Relaxed structures from a DFT study of CH3C(CH2)CH2 adsorbed on N-terminated ε-TaN(10-11)

They can include metastable forms and reference structures, such as a clean host or a free molecule. Learned potentials proposed many of the starting structures, and made any amorphous part.

A slab (C4H7N48Ta48), relaxed in rev-vdW-DF2 with the first 56 atoms held:
107
Lattice="10.7408 0 0 0 10.4199 0 0 0 25" pbc="T T F"
N 3.712 1.023 6
N 9.083 3.628 6
N 3.712 6.233 6
N 9.083 8.838 6
Ta 5.541 0 6.553
Ta 0.17 2.605 6.553
Ta 5.541 5.21 6.553
Ta 0.17 7.815 6.553
Ta 2.224 0 6.961
N 7.594 0.559 6.961
Ta 7.594 2.605 6.961
N 2.224 3.164 6.961
Ta 2.224 5.21 6.961
N 7.594 5.769 6.961
Ta 7.594 7.815 6.961
N 2.224 8.374 6.961
Ta 9.648 0 7.369
Ta 4.277 2.605 7.369
Ta 9.648 5.21 7.369
Ta 4.277 7.815 7.369
N 0.735 1.023 7.922
N 6.106 3.628 7.922
N 0.735 6.233 7.922
N 6.106 8.838 7.922
N 5.292 1.023 8.447
N 10.662 3.628 8.447
N 5.292 6.233 8.447
N 10.662 8.838 8.447
Ta 7.12 0 9
Ta 1.75 2.605 9
Ta 7.12 5.21 9
Ta 1.75 7.815 9
Ta 3.803 0 9.408
N 9.174 0.559 9.408
Ta 9.174 2.605 9.408
N 3.803 3.164 9.408
Ta 3.803 5.21 9.408
N 9.174 5.769 9.408
Ta 9.174 7.815 9.408
N 3.803 8.374 9.408
Ta 0.486 0 9.816
Ta 5.857 2.605 9.816
Ta 0.486 5.21 9.816
Ta 5.857 7.815 9.816
N 2.315 1.023 10.369
N 7.685 3.628 10.369
N 2.315 6.233 10.369
N 7.685 8.838 10.369
N 6.872 1.023 10.894
N 1.501 3.628 10.894
N 6.872 6.233 10.894
N 1.501 8.838 10.894
Ta 8.7 0 11.447
Ta 3.33 2.605 11.447
Ta 8.7 5.21 11.447
Ta 3.33 7.815 11.447
Ta 0.012 2.604 11.841
N 0.017 5.772 11.85
Ta 0.014 7.811 11.844
Ta 5.396 10.393 11.842
N 0.012 0.566 11.86
N 5.375 3.158 11.859
Ta 5.379 5.197 11.858
N 5.381 8.352 11.852
Ta 2.067 0.007 12.267
Ta 7.43 2.602 12.274
Ta 2.072 5.213 12.281
Ta 7.436 7.81 12.256
N 3.919 1.009 12.792
N 9.275 3.631 12.792
N 3.88 6.226 12.806
N 9.271 8.845 12.791
N 8.425 1.008 13.34
N 8.408 6.215 13.327
N 3.049 8.815 13.314
N 3.035 3.56 13.378
Ta 10.363 0.041 13.942
Ta 4.988 2.579 13.927
Ta 10.35 5.239 13.93
Ta 4.968 7.787 13.923
Ta 6.888 10.379 14.246
N 1.668 0.558 14.343
N 7.005 3.204 14.341
Ta 6.855 5.226 14.256
N 1.582 5.846 14.28
Ta 1.482 7.844 14.251
N 6.998 8.371 14.309
Ta 1.556 2.618 14.523
Ta 9.105 2.672 14.599
Ta 9.089 7.866 14.588
Ta 3.714 10.409 14.586
Ta 3.632 5.154 14.673
N 5.402 0.879 15.144
N 5.382 6.186 15.133
N 10.676 3.666 15.207
N 10.726 8.8 15.164
C 4.4 3.563 16.08
H 4.684 2.505 16.201
C 2.934 3.752 16.37
C 2.151 2.516 16.651
H 5.095 4.151 16.7
H 3.028 5.983 16.657
H 2.753 1.674 17.029
C 2.62 5.033 17.122
H 1.537 5.19 17.213
H 1.274 2.668 17.29
H 3.106 5.035 18.116

A slab (C4H7N48Ta48), relaxed in rev-vdW-DF2 with the first 56 atoms held:
107
Lattice="10.7408 0 0 0 10.4199 0 0 0 25" pbc="T T F"
N 3.712 1.023 6
N 9.083 3.628 6
N 3.712 6.233 6
N 9.083 8.838 6
Ta 5.541 0 6.553
Ta 0.17 2.605 6.553
Ta 5.541 5.21 6.553
Ta 0.17 7.815 6.553
Ta 2.224 0 6.961
N 7.594 0.559 6.961
Ta 7.594 2.605 6.961
N 2.224 3.164 6.961
Ta 2.224 5.21 6.961
N 7.594 5.769 6.961
Ta 7.594 7.815 6.961
N 2.224 8.374 6.961
Ta 9.648 0 7.369
Ta 4.277 2.605 7.369
Ta 9.648 5.21 7.369
Ta 4.277 7.815 7.369
N 0.735 1.023 7.922
N 6.106 3.628 7.922
N 0.735 6.233 7.922
N 6.106 8.838 7.922
N 5.292 1.023 8.447
N 10.662 3.628 8.447
N 5.292 6.233 8.447
N 10.662 8.838 8.447
Ta 7.12 0 9
Ta 1.75 2.605 9
Ta 7.12 5.21 9
Ta 1.75 7.815 9
Ta 3.803 0 9.408
N 9.174 0.559 9.408
Ta 9.174 2.605 9.408
N 3.803 3.164 9.408
Ta 3.803 5.21 9.408
N 9.174 5.769 9.408
Ta 9.174 7.815 9.408
N 3.803 8.374 9.408
Ta 0.486 0 9.816
Ta 5.857 2.605 9.816
Ta 0.486 5.21 9.816
Ta 5.857 7.815 9.816
N 2.315 1.023 10.369
N 7.685 3.628 10.369
N 2.315 6.233 10.369
N 7.685 8.838 10.369
N 6.872 1.023 10.894
N 1.501 3.628 10.894
N 6.872 6.233 10.894
N 1.501 8.838 10.894
Ta 8.7 0 11.447
Ta 3.33 2.605 11.447
Ta 8.7 5.21 11.447
Ta 3.33 7.815 11.447
Ta 5.388 5.198 11.845
N 0.013 5.758 11.848
Ta 0.02 7.799 11.844
N 10.739 0.556 11.868
Ta 0.014 2.597 11.853
N 5.392 3.156 11.858
N 5.378 8.363 11.855
Ta 5.391 10.405 11.855
Ta 7.456 2.603 12.281
Ta 2.072 5.212 12.257
Ta 7.432 7.811 12.264
Ta 2.054 10.418 12.274
N 3.899 1.02 12.796
N 9.264 3.629 12.804
N 3.906 6.232 12.791
N 9.281 8.835 12.796
N 3.05 3.612 13.317
N 8.413 6.209 13.314
N 3.044 8.819 13.332
N 8.411 0.983 13.414
Ta 4.981 2.63 13.925
Ta 10.35 5.202 13.911
Ta 4.972 7.826 13.935
Ta 10.337 10.405 13.951
Ta 1.516 2.609 14.245
N 1.625 0.588 14.333
N 6.963 3.22 14.275
Ta 6.869 5.217 14.266
N 1.639 5.788 14.302
Ta 1.512 7.785 14.258
N 7.002 8.38 14.324
Ta 6.843 10.393 14.257
Ta 3.725 0.034 14.597
Ta 3.728 5.236 14.593
Ta 9.104 7.805 14.579
Ta 9.041 2.645 14.715
N 0.061 3.601 15.106
N 5.351 0.989 15.15
N 5.367 6.18 15.163
N 0.016 8.726 15.152
C 9.915 1.061 16.293
H 10.01 10.391 16.389
H 0.097 1.565 16.607
H 7.618 10.089 16.802
C 8.692 1.577 16.888
C 8.523 2.958 17.04
H 9.385 3.615 17.164
C 7.631 0.621 17.368
H 6.626 1.059 17.352
H 7.564 3.34 17.395
H 7.878 0.353 18.412

A slab (C4H7N48Ta48), relaxed in rev-vdW-DF2 with the first 56 atoms held:
107
Lattice="10.7408 0 0 0 10.4199 0 0 0 25" pbc="T T F"
N 3.712 1.023 6
N 9.083 3.628 6
N 3.712 6.233 6
N 9.083 8.838 6
Ta 5.541 0 6.553
Ta 0.17 2.605 6.553
Ta 5.541 5.21 6.553
Ta 0.17 7.815 6.553
Ta 2.224 0 6.961
N 7.594 0.559 6.961
Ta 7.594 2.605 6.961
N 2.224 3.164 6.961
Ta 2.224 5.21 6.961
N 7.594 5.769 6.961
Ta 7.594 7.815 6.961
N 2.224 8.374 6.961
Ta 9.648 0 7.369
Ta 4.277 2.605 7.369
Ta 9.648 5.21 7.369
Ta 4.277 7.815 7.369
N 0.735 1.023 7.922
N 6.106 3.628 7.922
N 0.735 6.233 7.922
N 6.106 8.838 7.922
N 5.292 1.023 8.447
N 10.662 3.628 8.447
N 5.292 6.233 8.447
N 10.662 8.838 8.447
Ta 7.12 0 9
Ta 1.75 2.605 9
Ta 7.12 5.21 9
Ta 1.75 7.815 9
Ta 3.803 0 9.408
N 9.174 0.559 9.408
Ta 9.174 2.605 9.408
N 3.803 3.164 9.408
Ta 3.803 5.21 9.408
N 9.174 5.769 9.408
Ta 9.174 7.815 9.408
N 3.803 8.374 9.408
Ta 0.486 0 9.816
Ta 5.857 2.605 9.816
Ta 0.486 5.21 9.816
Ta 5.857 7.815 9.816
N 2.315 1.023 10.369
N 7.685 3.628 10.369
N 2.315 6.233 10.369
N 7.685 8.838 10.369
N 6.872 1.023 10.894
N 1.501 3.628 10.894
N 6.872 6.233 10.894
N 1.501 8.838 10.894
Ta 8.7 0 11.447
Ta 3.33 2.605 11.447
Ta 8.7 5.21 11.447
Ta 3.33 7.815 11.447
Ta 0.019 2.591 11.847
Ta 5.387 10.409 11.844
N 0.012 0.549 11.851
N 5.378 3.15 11.855
Ta 5.39 5.193 11.854
N 10.739 5.766 11.861
Ta 0.014 7.807 11.851
N 5.393 8.369 11.859
Ta 2.069 0.004 12.259
Ta 7.434 2.598 12.262
Ta 2.055 5.208 12.275
Ta 7.456 7.816 12.277
N 3.904 1.021 12.791
N 9.278 3.628 12.795
N 3.899 6.233 12.799
N 9.27 8.836 12.805
N 8.416 0.999 13.313
N 3.042 3.606 13.34
N 3.049 8.822 13.316
N 8.416 6.195 13.44
Ta 4.97 2.615 13.935
Ta 10.341 5.196 13.928
Ta 4.979 7.847 13.927
Ta 10.348 10.414 13.92
Ta 6.822 5.168 14.242
Ta 1.521 7.815 14.244
Ta 6.864 0.021 14.264
N 1.637 0.581 14.311
Ta 1.502 2.581 14.266
N 7.002 3.163 14.32
N 1.623 5.799 14.331
N 6.968 8.446 14.255
Ta 3.727 0.025 14.595
Ta 9.107 2.594 14.582
Ta 3.731 5.245 14.597
Ta 9.047 7.867 14.73
N 0.056 8.804 15.115
N 5.362 0.976 15.166
N 0.003 3.549 15.154
N 5.374 6.193 15.157
H 8.921 5.436 16.326
C 9.718 6.199 16.335
H 10.698 5.762 16.56
H 7.276 7.355 16.622
C 8.136 7.963 16.935
C 9.391 7.383 17.098
H 7.889 8.901 17.433
H 0.713 7.826 17.596
C 10.437 8.046 17.946
H 10.304 9.136 17.973
H 10.335 7.659 18.975

A slab (C4H7N48Ta48), relaxed in rev-vdW-DF2 with the first 56 atoms held:
107
Lattice="10.7408 0 0 0 10.4199 0 0 0 25" pbc="T T F"
N 3.712 1.023 6
N 9.083 3.628 6
N 3.712 6.233 6
N 9.083 8.838 6
Ta 5.541 0 6.553
Ta 0.17 2.605 6.553
Ta 5.541 5.21 6.553
Ta 0.17 7.815 6.553
Ta 2.224 0 6.961
N 7.594 0.559 6.961
Ta 7.594 2.605 6.961
N 2.224 3.164 6.961
Ta 2.224 5.21 6.961
N 7.594 5.769 6.961
Ta 7.594 7.815 6.961
N 2.224 8.374 6.961
Ta 9.648 0 7.369
Ta 4.277 2.605 7.369
Ta 9.648 5.21 7.369
Ta 4.277 7.815 7.369
N 0.735 1.023 7.922
N 6.106 3.628 7.922
N 0.735 6.233 7.922
N 6.106 8.838 7.922
N 5.292 1.023 8.447
N 10.662 3.628 8.447
N 5.292 6.233 8.447
N 10.662 8.838 8.447
Ta 7.12 0 9
Ta 1.75 2.605 9
Ta 7.12 5.21 9
Ta 1.75 7.815 9
Ta 3.803 0 9.408
N 9.174 0.559 9.408
Ta 9.174 2.605 9.408
N 3.803 3.164 9.408
Ta 3.803 5.21 9.408
N 9.174 5.769 9.408
Ta 9.174 7.815 9.408
N 3.803 8.374 9.408
Ta 0.486 0 9.816
Ta 5.857 2.605 9.816
Ta 0.486 5.21 9.816
Ta 5.857 7.815 9.816
N 2.315 1.023 10.369
N 7.685 3.628 10.369
N 2.315 6.233 10.369
N 7.685 8.838 10.369
N 6.872 1.023 10.894
N 1.501 3.628 10.894
N 6.872 6.233 10.894
N 1.501 8.838 10.894
Ta 8.7 0 11.447
Ta 3.33 2.605 11.447
Ta 8.7 5.21 11.447
Ta 3.33 7.815 11.447
Ta 0.015 7.808 11.842
N 5.383 8.355 11.849
Ta 5.398 10.395 11.844
N 0.013 0.563 11.861
Ta 0.022 2.601 11.855
N 5.376 3.162 11.864
Ta 5.374 5.202 11.861
N 0.018 5.767 11.852
Ta 2.066 0.008 12.275
Ta 7.429 2.601 12.267
Ta 2.08 5.212 12.275
Ta 7.438 7.809 12.256
N 3.922 1.008 12.799
N 9.272 3.626 12.789
N 3.878 6.241 12.804
N 9.275 8.841 12.794
N 8.424 1.003 13.328
N 3.054 3.57 13.342
N 8.409 6.209 13.326
N 3.047 8.817 13.324
Ta 10.361 0.035 13.942
Ta 10.35 5.241 13.931
Ta 4.98 7.781 13.918
Ta 4.989 2.589 13.953
Ta 6.89 10.374 14.244
N 1.655 0.606 14.348
N 7.02 3.197 14.312
Ta 6.847 5.223 14.255
N 1.599 5.84 14.286
Ta 1.483 7.83 14.256
N 7.002 8.368 14.305
Ta 1.539 2.649 14.401
Ta 9.092 2.644 14.594
Ta 9.096 7.851 14.589
Ta 3.731 10.409 14.59
Ta 3.656 5.094 14.716
N 5.409 0.878 15.14
N 5.383 6.191 15.119
N 10.65 3.642 15.167
N 10.734 8.796 15.159
C 4.75 3.637 16.193
C 2.35 3.839 16.338
H 4.614 2.557 16.377
H 5.742 3.951 16.545
H 2.283 2.73 16.595
H 1.475 4.355 16.741
C 3.631 4.428 16.768
C 3.795 5.198 18.048
H 4.713 5.804 18.02
H 2.942 5.875 18.21
H 3.858 4.524 18.923

A slab (C4H7N48Ta48), relaxed in rev-vdW-DF2 with the first 56 atoms held:
107
Lattice="10.7408 0 0 0 10.4199 0 0 0 25" pbc="T T F"
N 3.712 1.023 6
N 9.083 3.628 6
N 3.712 6.233 6
N 9.083 8.838 6
Ta 5.541 0 6.553
Ta 0.17 2.605 6.553
Ta 5.541 5.21 6.553
Ta 0.17 7.815 6.553
Ta 2.224 0 6.961
N 7.594 0.559 6.961
Ta 7.594 2.605 6.961
N 2.224 3.164 6.961
Ta 2.224 5.21 6.961
N 7.594 5.769 6.961
Ta 7.594 7.815 6.961
N 2.224 8.374 6.961
Ta 9.648 0 7.369
Ta 4.277 2.605 7.369
Ta 9.648 5.21 7.369
Ta 4.277 7.815 7.369
N 0.735 1.023 7.922
N 6.106 3.628 7.922
N 0.735 6.233 7.922
N 6.106 8.838 7.922
N 5.292 1.023 8.447
N 10.662 3.628 8.447
N 5.292 6.233 8.447
N 10.662 8.838 8.447
Ta 7.12 0 9
Ta 1.75 2.605 9
Ta 7.12 5.21 9
Ta 1.75 7.815 9
Ta 3.803 0 9.408
N 9.174 0.559 9.408
Ta 9.174 2.605 9.408
N 3.803 3.164 9.408
Ta 3.803 5.21 9.408
N 9.174 5.769 9.408
Ta 9.174 7.815 9.408
N 3.803 8.374 9.408
Ta 0.486 0 9.816
Ta 5.857 2.605 9.816
Ta 0.486 5.21 9.816
Ta 5.857 7.815 9.816
N 2.315 1.023 10.369
N 7.685 3.628 10.369
N 2.315 6.233 10.369
N 7.685 8.838 10.369
N 6.872 1.023 10.894
N 1.501 3.628 10.894
N 6.872 6.233 10.894
N 1.501 8.838 10.894
Ta 8.7 0 11.447
Ta 3.33 2.605 11.447
Ta 8.7 5.21 11.447
Ta 3.33 7.815 11.447
Ta 5.389 5.201 11.846
Ta 0.022 7.799 11.843
Ta 5.386 10.405 11.84
N 10.736 0.556 11.883
Ta 0.014 2.599 11.859
N 5.392 3.158 11.86
N 0.014 5.759 11.851
N 5.378 8.363 11.85
Ta 2.048 0.001 12.277
Ta 7.454 2.614 12.28
Ta 2.071 5.203 12.255
Ta 7.436 7.806 12.261
N 3.906 1.016 12.793
N 9.261 3.652 12.785
N 3.9 6.229 12.79
N 9.286 8.841 12.815
N 3.061 3.608 13.317
N 8.432 6.221 13.343
N 3.045 8.821 13.329
N 8.414 0.997 13.399
Ta 4.999 2.624 13.932
Ta 10.355 5.203 13.917
Ta 4.96 7.83 13.924
Ta 10.319 0.015 13.98
Ta 1.518 7.773 14.23
N 1.619 0.592 14.328
Ta 1.523 2.609 14.251
N 6.983 3.248 14.278
Ta 6.852 5.232 14.263
N 1.635 5.761 14.307
N 6.973 8.345 14.302
Ta 6.859 10.36 14.287
Ta 3.729 0.039 14.596
Ta 3.722 5.229 14.592
Ta 9.082 7.849 14.611
Ta 9.097 2.591 14.689
N 0.045 3.568 15.133
N 0.079 8.751 15.101
N 5.378 0.964 15.153
N 5.347 6.194 15.164
C 8.575 9.982 16.005
C 9.419 0.779 16.324
H 8.948 9.069 16.542
H 7.557 10.116 16.452
C 8.57 1.965 16.687
H 7.512 1.76 16.903
H 0.573 10.232 16.909
C 10.629 0.602 17.239
H 0.444 1.549 17.315
H 9.02 2.611 17.453
H 10.268 0.348 18.253
